Relaxed structures from a DFT study of the reaction Ge2H6(g) → GeH3* + GeH3* (dissociative adsorption; GeH3 goes to the Ge atom and GeH3 to the Si atom) at the two atoms of one dimer (bare Si and bare Ge) on otherwise H-covered Si0.75Ge0.25(001)-2×1, strained to the lattice of Si (−1.0%)

They can include metastable forms and reference structures, such as a clean host or a free molecule. Learned potentials proposed many of the starting structures, and made any amorphous part.

A slab (Ge30H52Si84), relaxed in r2SCAN+rVV10 with the first 64 atoms held:
166
Lattice="15.3748 0 0 0 15.3748 0 0 0 27.5" pbc="T T F"
H 1.922 0.796 6.033
H 5.766 0.796 6.033
H 9.609 0.796 6.033
H 13.453 0.758 6
H 1.922 3.047 6.033
H 5.766 3.047 6.033
H 9.609 3.047 6.033
H 13.453 3.085 6
H 1.922 4.64 6.033
H 5.766 4.64 6.033
H 9.609 4.602 6
H 13.453 4.602 6
H 1.922 6.891 6.033
H 5.766 6.891 6.033
H 9.609 6.929 6
H 13.453 6.929 6
H 1.922 8.446 6
H 5.766 8.483 6.033
H 9.609 8.483 6.033
H 13.453 8.483 6.033
H 5.766 10.735 6.033
H 9.609 10.735 6.033
H 13.453 10.735 6.033
H 1.922 10.773 6
H 1.922 12.327 6.033
H 5.766 12.327 6.033
H 9.609 12.327 6.033
H 13.453 12.327 6.033
H 1.922 14.579 6.033
H 5.766 14.579 6.033
H 9.609 14.579 6.033
H 13.453 14.579 6.033
Si 1.922 1.922 7.009
Si 5.766 1.922 7.009
Si 9.609 1.922 7.009
Ge 13.453 1.922 7.009
Si 1.922 5.766 7.009
Si 5.766 5.766 7.009
Ge 9.609 5.766 7.009
Ge 13.453 5.766 7.009
Ge 1.922 9.609 7.009
Si 5.766 9.609 7.009
Si 9.609 9.609 7.009
Si 13.453 9.609 7.009
Si 1.922 13.453 7.009
Si 5.766 13.453 7.009
Si 9.609 13.453 7.009
Si 13.453 13.453 7.009
Si 0 1.922 8.391
Ge 3.844 1.922 8.391
Si 7.687 1.922 8.391
Si 11.531 1.922 8.391
Ge 0 5.766 8.391
Si 3.844 5.766 8.391
Si 7.687 5.766 8.391
Si 11.531 5.766 8.391
Si 0 9.609 8.391
Si 3.844 9.609 8.391
Si 7.687 9.609 8.391
Si 11.531 9.609 8.391
Ge 0 13.453 8.391
Ge 3.844 13.453 8.391
Si 7.687 13.453 8.391
Si 11.531 13.453 8.391
Si 7.634 3.847 9.739
Si 11.577 3.844 9.74
Si 7.683 11.53 9.74
Si 11.548 11.531 9.742
Si 7.659 0 9.759
Ge 11.566 -0.001 9.792
Si 15.348 0.025 9.776
Si 15.341 3.819 9.777
Si 3.855 3.868 9.769
Si 0 7.713 9.766
Si 3.862 7.69 9.751
Ge 7.66 7.685 9.794
Ge 11.551 7.689 9.782
Si 3.852 11.508 9.762
Si 15.366 11.504 9.767
Ge 3.874 15.371 9.843
Si 9.613 11.529 11.045
Si 1.884 0.006 11.106
Si 1.912 3.844 11.062
Ge 9.603 3.849 11.062
Si 1.931 7.691 11.061
Si 9.613 7.694 11.129
Si 1.924 11.521 11.065
Si 9.58 15.372 11.079
Si 13.488 0.007 11.238
Si 5.755 3.843 11.175
Si 13.444 3.816 11.203
Si 5.728 7.689 11.203
Ge 13.453 11.524 11.225
Ge 5.773 11.555 11.206
Si 5.81 15.353 11.245
Ge 13.497 7.712 11.257
Si 1.908 1.938 12.4
Si 9.61 1.903 12.406
Si 1.901 5.765 12.384
Si 9.666 5.78 12.44
Si 1.917 9.605 12.396
Si 9.662 9.631 12.409
Si 1.921 13.443 12.394
Si 9.601 13.443 12.371
Ge 5.739 1.933 12.638
Si 13.423 1.92 12.621
Ge 5.721 5.761 12.627
Si 13.493 13.474 12.63
Ge 13.439 5.725 12.685
Ge 5.762 9.585 12.668
Si 13.438 9.624 12.707
Si 5.786 13.469 12.667
Ge 0.07 1.938 13.926
Si 11.422 1.919 13.884
Si 3.694 1.951 13.902
Si 0.127 5.765 13.916
Si 3.685 5.761 13.902
Ge 7.796 5.763 13.943
Si 0.109 9.61 13.901
Si 3.705 9.582 13.914
Si 7.835 9.648 13.9
Si 0.116 13.439 13.897
Si 7.819 13.436 13.892
Si 3.743 13.457 13.874
Ge 11.451 13.452 13.893
Ge 7.799 1.898 13.954
Si 11.414 5.836 13.982
Si 11.425 9.542 13.955
Si 8.702 7.734 14.91
Si 10.83 0.018 15.136
Si 10.919 3.849 15.129
Si 3.119 3.854 15.143
Si 0.703 7.693 15.13
Si 3.106 7.674 15.134
Si 0.689 11.525 15.132
Si 8.446 11.544 15.13
Si 10.849 11.495 15.13
Si 0.687 15.346 15.14
Ge 3.127 0.002 15.154
Si 0.722 3.875 15.17
Ge 3.132 11.534 15.157
Si 8.432 15.317 15.158
Ge 8.483 3.832 15.251
Ge 11.073 7.703 15.542
H 7.745 7.623 16.393
H 11.387 0.017 16.522
H 11.497 3.783 16.506
H 3.697 3.857 16.52
H 0.162 7.692 16.521
H 3.662 7.664 16.522
H 0.141 11.529 16.521
H 11.364 11.535 16.532
H 7.871 11.556 16.509
H 0.144 15.331 16.53
H 0.181 3.886 16.561
H 3.7 11.55 16.584
H 7.893 15.289 16.55
H 3.699 15.37 16.579
H 7.906 3.847 16.678
H 8.815 9.446 17.705
H 9.928 5.413 17.768
Ge 8.128 8.103 17.89
H 6.72 8.297 18.457
Ge 9.449 6.344 18.864
H 10.614 6.983 19.598
H 8.561 5.594 19.851

A slab (Ge30H52Si84), relaxed in r2SCAN+rVV10 with the first 64 atoms held:
166
Lattice="15.3748 0 0 0 15.3748 0 0 0 27.5" pbc="T T F"
H 1.922 0.796 6.033
H 5.766 0.796 6.033
H 9.609 0.796 6.033
H 13.453 0.758 6
H 1.922 3.047 6.033
H 5.766 3.047 6.033
H 9.609 3.047 6.033
H 13.453 3.085 6
H 1.922 4.64 6.033
H 5.766 4.64 6.033
H 9.609 4.602 6
H 13.453 4.602 6
H 1.922 6.891 6.033
H 5.766 6.891 6.033
H 9.609 6.929 6
H 13.453 6.929 6
H 1.922 8.446 6
H 5.766 8.483 6.033
H 9.609 8.483 6.033
H 13.453 8.483 6.033
H 5.766 10.735 6.033
H 9.609 10.735 6.033
H 13.453 10.735 6.033
H 1.922 10.773 6
H 1.922 12.327 6.033
H 5.766 12.327 6.033
H 9.609 12.327 6.033
H 13.453 12.327 6.033
H 1.922 14.579 6.033
H 5.766 14.579 6.033
H 9.609 14.579 6.033
H 13.453 14.579 6.033
Si 1.922 1.922 7.009
Si 5.766 1.922 7.009
Si 9.609 1.922 7.009
Ge 13.453 1.922 7.009
Si 1.922 5.766 7.009
Si 5.766 5.766 7.009
Ge 9.609 5.766 7.009
Ge 13.453 5.766 7.009
Ge 1.922 9.609 7.009
Si 5.766 9.609 7.009
Si 9.609 9.609 7.009
Si 13.453 9.609 7.009
Si 1.922 13.453 7.009
Si 5.766 13.453 7.009
Si 9.609 13.453 7.009
Si 13.453 13.453 7.009
Si 0 1.922 8.391
Ge 3.844 1.922 8.391
Si 7.687 1.922 8.391
Si 11.531 1.922 8.391
Ge 0 5.766 8.391
Si 3.844 5.766 8.391
Si 7.687 5.766 8.391
Si 11.531 5.766 8.391
Si 0 9.609 8.391
Si 3.844 9.609 8.391
Si 7.687 9.609 8.391
Si 11.531 9.609 8.391
Ge 0 13.453 8.391
Ge 3.844 13.453 8.391
Si 7.687 13.453 8.391
Si 11.531 13.453 8.391
Si 7.631 3.846 9.739
Si 11.575 3.843 9.739
Si 7.681 11.53 9.74
Si 11.547 11.531 9.741
Si 7.657 0 9.759
Si 15.347 0.025 9.778
Si 15.345 3.818 9.775
Si 3.856 3.868 9.77
Si 0.005 7.713 9.765
Si 3.865 7.689 9.752
Ge 7.654 7.686 9.795
Ge 11.547 7.688 9.78
Si 3.855 11.508 9.762
Si 15.371 11.505 9.765
Ge 3.873 15.371 9.843
Ge 11.563 15.373 9.794
Si 9.614 11.531 11.045
Si 1.883 0.007 11.107
Si 1.913 3.844 11.063
Ge 9.601 3.845 11.06
Si 1.933 7.691 11.064
Si 9.61 7.693 11.126
Si 1.928 11.521 11.067
Si 9.576 15.372 11.083
Si 13.485 0.008 11.241
Si 5.753 3.847 11.179
Si 13.446 3.808 11.196
Si 5.725 7.688 11.211
Ge 13.495 7.714 11.248
Ge 13.458 11.534 11.217
Ge 5.774 11.552 11.21
Si 5.809 15.353 11.246
Si 1.908 1.938 12.401
Si 9.605 1.903 12.411
Si 1.903 5.765 12.386
Si 9.621 5.775 12.43
Si 1.926 9.605 12.398
Si 9.634 9.632 12.403
Si 1.921 13.443 12.395
Si 9.593 13.443 12.376
Ge 5.738 1.934 12.638
Si 13.421 1.92 12.627
Ge 5.728 5.758 12.637
Si 13.494 13.476 12.633
Ge 13.461 5.721 12.666
Ge 5.771 9.588 12.676
Si 13.464 9.631 12.69
Si 5.785 13.469 12.668
Ge 0.07 1.938 13.928
Si 11.417 1.916 13.89
Si 3.694 1.952 13.904
Si 11.414 5.743 13.92
Si 0.132 5.764 13.921
Si 3.686 5.76 13.902
Si 0.12 9.614 13.904
Si 3.712 9.581 13.919
Si 7.843 9.622 13.911
Si 11.437 9.631 13.908
Si 0.117 13.439 13.9
Si 7.813 13.435 13.901
Si 3.743 13.457 13.876
Ge 11.446 13.46 13.891
Ge 7.794 1.902 13.959
Ge 7.795 5.797 13.96
Si 10.822 0.017 15.142
Si 3.121 3.855 15.145
Si 0.707 7.694 15.129
Si 3.107 7.672 15.136
Si 0.693 11.529 15.137
Si 8.418 11.533 15.137
Si 10.822 11.525 15.147
Si 0.687 15.347 15.143
Ge 3.127 0.002 15.155
Si 10.881 3.826 15.15
Si 0.723 3.873 15.175
Si 8.408 7.748 15.188
Ge 10.853 7.694 15.19
Ge 3.136 11.534 15.161
Si 8.424 15.32 15.161
Ge 8.448 3.844 15.257
H 11.385 0.013 16.525
H 11.485 3.808 16.516
H 3.698 3.857 16.522
H 0.169 7.697 16.521
H 3.644 7.657 16.528
H 0.138 11.527 16.523
H 7.865 11.537 16.525
H 11.368 11.545 16.535
H 0.142 15.331 16.532
H 0.177 3.887 16.564
H 3.702 11.553 16.588
H 7.887 15.293 16.554
H 3.699 15.37 16.58
H 7.906 3.832 16.694
H 6.086 8.386 17.337
H 13.192 7.196 17.419
Ge 11.73 7.634 17.439
Ge 7.519 7.858 17.384
H 7.508 6.484 18.048
H 11.63 9.005 18.099
H 10.93 6.63 18.266
H 8.348 8.804 18.25

A slab (Ge30H52Si84), relaxed in r2SCAN+rVV10 with the first 64 atoms held:
166
Lattice="15.3748 0 0 0 15.3748 0 0 0 27.5" pbc="T T F"
H 1.922 0.796 6.033
H 5.766 0.796 6.033
H 9.609 0.796 6.033
H 13.453 0.758 6
H 1.922 3.047 6.033
H 5.766 3.047 6.033
H 9.609 3.047 6.033
H 13.453 3.085 6
H 1.922 4.64 6.033
H 5.766 4.64 6.033
H 9.609 4.602 6
H 13.453 4.602 6
H 1.922 6.891 6.033
H 5.766 6.891 6.033
H 9.609 6.929 6
H 13.453 6.929 6
H 1.922 8.446 6
H 5.766 8.483 6.033
H 9.609 8.483 6.033
H 13.453 8.483 6.033
H 5.766 10.735 6.033
H 9.609 10.735 6.033
H 13.453 10.735 6.033
H 1.922 10.773 6
H 1.922 12.327 6.033
H 5.766 12.327 6.033
H 9.609 12.327 6.033
H 13.453 12.327 6.033
H 1.922 14.579 6.033
H 5.766 14.579 6.033
H 9.609 14.579 6.033
H 13.453 14.579 6.033
Si 1.922 1.922 7.009
Si 5.766 1.922 7.009
Si 9.609 1.922 7.009
Ge 13.453 1.922 7.009
Si 1.922 5.766 7.009
Si 5.766 5.766 7.009
Ge 9.609 5.766 7.009
Ge 13.453 5.766 7.009
Ge 1.922 9.609 7.009
Si 5.766 9.609 7.009
Si 9.609 9.609 7.009
Si 13.453 9.609 7.009
Si 1.922 13.453 7.009
Si 5.766 13.453 7.009
Si 9.609 13.453 7.009
Si 13.453 13.453 7.009
Si 0 1.922 8.391
Ge 3.844 1.922 8.391
Si 7.687 1.922 8.391
Si 11.531 1.922 8.391
Ge 0 5.766 8.391
Si 3.844 5.766 8.391
Si 7.687 5.766 8.391
Si 11.531 5.766 8.391
Si 0 9.609 8.391
Si 3.844 9.609 8.391
Si 7.687 9.609 8.391
Si 11.531 9.609 8.391
Ge 0 13.453 8.391
Ge 3.844 13.453 8.391
Si 7.687 13.453 8.391
Si 11.531 13.453 8.391
Si 7.631 3.846 9.739
Si 11.575 3.843 9.739
Si 7.682 11.53 9.74
Si 11.547 11.531 9.741
Si 7.657 0 9.759
Ge 11.563 -0.002 9.794
Si 15.347 0.025 9.778
Si 15.345 3.818 9.775
Si 3.857 3.868 9.77
Si 0.005 7.714 9.765
Si 3.865 7.689 9.752
Ge 7.654 7.686 9.795
Ge 11.547 7.688 9.78
Si 3.856 11.508 9.762
Si 15.372 11.505 9.765
Ge 3.873 15.371 9.843
Si 9.615 11.531 11.045
Si 1.883 0.006 11.107
Si 1.913 3.844 11.063
Ge 9.601 3.845 11.06
Si 1.933 7.691 11.063
Si 9.61 7.693 11.126
Si 1.928 11.521 11.067
Si 9.576 15.372 11.083
Si 13.485 0.008 11.241
Si 5.754 3.847 11.179
Si 13.446 3.808 11.196
Si 5.725 7.688 11.211
Ge 13.495 7.714 11.248
Ge 13.458 11.534 11.217
Ge 5.774 11.552 11.21
Si 5.809 15.354 11.246
Si 1.908 1.938 12.401
Si 9.605 1.904 12.411
Si 1.903 5.765 12.386
Si 9.621 5.775 12.43
Si 1.926 9.605 12.398
Si 9.635 9.632 12.402
Si 1.921 13.443 12.395
Si 9.594 13.443 12.376
Ge 5.738 1.934 12.638
Si 13.421 1.92 12.627
Ge 5.728 5.758 12.637
Si 13.494 13.476 12.633
Ge 13.461 5.721 12.666
Ge 5.771 9.588 12.676
Si 13.464 9.631 12.691
Si 5.785 13.469 12.668
Ge 0.07 1.938 13.928
Si 11.417 1.916 13.89
Si 3.694 1.952 13.904
Si 11.414 5.744 13.92
Si 0.132 5.764 13.921
Si 3.686 5.76 13.902
Si 0.12 9.614 13.903
Si 3.712 9.581 13.919
Si 7.843 9.622 13.909
Si 11.437 9.631 13.908
Si 0.118 13.439 13.9
Si 7.813 13.435 13.902
Si 3.743 13.457 13.876
Ge 11.447 13.46 13.891
Ge 7.794 1.903 13.959
Ge 7.795 5.798 13.96
Si 10.823 0.018 15.142
Si 3.121 3.855 15.145
Si 0.707 7.694 15.129
Si 3.107 7.672 15.136
Si 0.694 11.528 15.137
Si 8.418 11.533 15.137
Si 10.822 11.525 15.147
Si 0.688 15.346 15.143
Ge 3.127 0.002 15.155
Si 10.882 3.826 15.15
Si 0.723 3.873 15.175
Si 8.406 7.749 15.187
Ge 10.852 7.693 15.191
Ge 3.137 11.533 15.161
Si 8.424 15.32 15.161
Ge 8.448 3.845 15.257
H 11.385 0.013 16.525
H 11.486 3.809 16.516
H 3.698 3.858 16.522
H 0.167 7.698 16.52
H 3.644 7.656 16.528
H 0.139 11.527 16.522
H 7.865 11.536 16.524
H 11.369 11.544 16.535
H 0.142 15.331 16.532
H 0.177 3.887 16.564
H 3.703 11.552 16.588
H 7.888 15.293 16.554
H 3.699 15.37 16.58
H 7.907 3.833 16.694
H 6.093 8.481 17.31
H 13.18 7.171 17.422
Ge 11.723 7.624 17.442
Ge 7.494 7.876 17.375
H 7.397 6.497 18.022
H 11.635 8.997 18.102
H 10.913 6.629 18.271
H 8.357 8.766 18.267

A slab (Ge30H52Si84), relaxed in r2SCAN+rVV10 with the first 64 atoms held:
166
Lattice="15.3748 0 0 0 15.3748 0 0 0 27.5" pbc="T T F"
H 1.922 0.796 6.033
H 5.766 0.796 6.033
H 9.609 0.796 6.033
H 13.453 0.758 6
H 1.922 3.047 6.033
H 5.766 3.047 6.033
H 9.609 3.047 6.033
H 13.453 3.085 6
H 1.922 4.64 6.033
H 5.766 4.64 6.033
H 9.609 4.602 6
H 13.453 4.602 6
H 1.922 6.891 6.033
H 5.766 6.891 6.033
H 9.609 6.929 6
H 13.453 6.929 6
H 1.922 8.446 6
H 5.766 8.483 6.033
H 9.609 8.483 6.033
H 13.453 8.483 6.033
H 5.766 10.735 6.033
H 9.609 10.735 6.033
H 13.453 10.735 6.033
H 1.922 10.773 6
H 1.922 12.327 6.033
H 5.766 12.327 6.033
H 9.609 12.327 6.033
H 13.453 12.327 6.033
H 1.922 14.579 6.033
H 5.766 14.579 6.033
H 9.609 14.579 6.033
H 13.453 14.579 6.033
Si 1.922 1.922 7.009
Si 5.766 1.922 7.009
Si 9.609 1.922 7.009
Ge 13.453 1.922 7.009
Si 1.922 5.766 7.009
Si 5.766 5.766 7.009
Ge 9.609 5.766 7.009
Ge 13.453 5.766 7.009
Ge 1.922 9.609 7.009
Si 5.766 9.609 7.009
Si 9.609 9.609 7.009
Si 13.453 9.609 7.009
Si 1.922 13.453 7.009
Si 5.766 13.453 7.009
Si 9.609 13.453 7.009
Si 13.453 13.453 7.009
Si 0 1.922 8.391
Ge 3.844 1.922 8.391
Si 7.687 1.922 8.391
Si 11.531 1.922 8.391
Ge 0 5.766 8.391
Si 3.844 5.766 8.391
Si 7.687 5.766 8.391
Si 11.531 5.766 8.391
Si 0 9.609 8.391
Si 3.844 9.609 8.391
Si 7.687 9.609 8.391
Si 11.531 9.609 8.391
Ge 0 13.453 8.391
Ge 3.844 13.453 8.391
Si 7.687 13.453 8.391
Si 11.531 13.453 8.391
Si 7.633 3.846 9.74
Si 11.577 3.843 9.738
Si 7.68 11.53 9.74
Si 11.545 11.531 9.742
Si 7.658 0 9.759
Ge 11.563 -0.001 9.793
Si 15.347 0.025 9.778
Si 15.346 3.818 9.775
Si 3.858 3.868 9.769
Si 0.005 7.713 9.765
Si 3.865 7.69 9.752
Ge 7.653 7.685 9.795
Ge 11.547 7.689 9.78
Si 3.854 11.508 9.763
Si 15.371 11.506 9.764
Ge 3.873 15.371 9.843
Si 9.61 11.53 11.045
Si 1.883 0.007 11.107
Si 1.915 3.844 11.063
Ge 9.604 3.844 11.059
Si 1.933 7.691 11.064
Si 9.61 7.693 11.126
Si 1.926 11.521 11.067
Si 9.577 15.371 11.082
Si 13.485 0.008 11.241
Si 5.754 3.847 11.179
Si 13.447 3.807 11.195
Si 5.725 7.688 11.212
Ge 13.495 7.714 11.248
Ge 13.457 11.534 11.216
Ge 5.773 11.552 11.211
Si 5.809 15.353 11.246
Si 1.909 1.938 12.401
Si 9.606 1.903 12.411
Si 1.908 5.765 12.386
Si 9.63 5.774 12.429
Si 1.921 9.605 12.399
Si 9.623 9.631 12.403
Si 1.921 13.443 12.395
Si 9.594 13.443 12.375
Ge 5.738 1.933 12.638
Si 13.422 1.92 12.627
Ge 5.729 5.759 12.638
Si 13.494 13.476 12.633
Ge 13.463 5.721 12.665
Ge 5.769 9.587 12.678
Si 13.462 9.631 12.689
Si 5.785 13.469 12.668
Ge 0.071 1.938 13.928
Si 11.417 1.916 13.889
Si 3.694 1.952 13.904
Si 11.42 5.744 13.926
Si 0.134 5.763 13.918
Si 3.689 5.762 13.907
Si 0.115 9.614 13.907
Si 3.707 9.581 13.917
Si 7.836 9.62 13.921
Si 11.43 9.633 13.897
Si 0.118 13.439 13.9
Si 7.814 13.434 13.9
Si 3.742 13.457 13.875
Ge 11.447 13.46 13.892
Ge 7.795 1.9 13.958
Ge 7.802 5.795 13.951
Si 10.823 0.018 15.141
Si 3.121 3.855 15.147
Si 0.703 7.692 15.129
Si 3.103 7.674 15.138
Si 0.693 11.529 15.139
Si 8.418 11.535 15.139
Si 10.822 11.523 15.144
Si 0.687 15.346 15.143
Ge 3.127 0.002 15.155
Si 10.882 3.825 15.152
Si 0.723 3.873 15.175
Si 8.412 7.739 15.189
Ge 10.858 7.7 15.187
Ge 3.136 11.533 15.16
Si 8.425 15.319 15.161
Ge 8.448 3.844 15.253
H 11.386 0.014 16.524
H 11.482 3.798 16.519
H 3.696 3.854 16.525
H 0.162 7.686 16.52
H 3.637 7.667 16.532
H 0.142 11.531 16.526
H 11.373 11.533 16.532
H 7.869 11.55 16.528
H 0.142 15.331 16.532
H 0.174 3.889 16.563
H 3.705 11.55 16.586
H 7.888 15.292 16.554
H 3.699 15.369 16.58
H 7.901 3.841 16.687
H 6.043 7.362 17.347
Ge 7.531 7.713 17.389
Ge 11.754 7.768 17.429
H 13.176 8.325 17.406
H 11.774 6.368 18.039
H 7.693 9.069 18.07
H 8.249 6.664 18.237
H 10.887 8.675 18.3
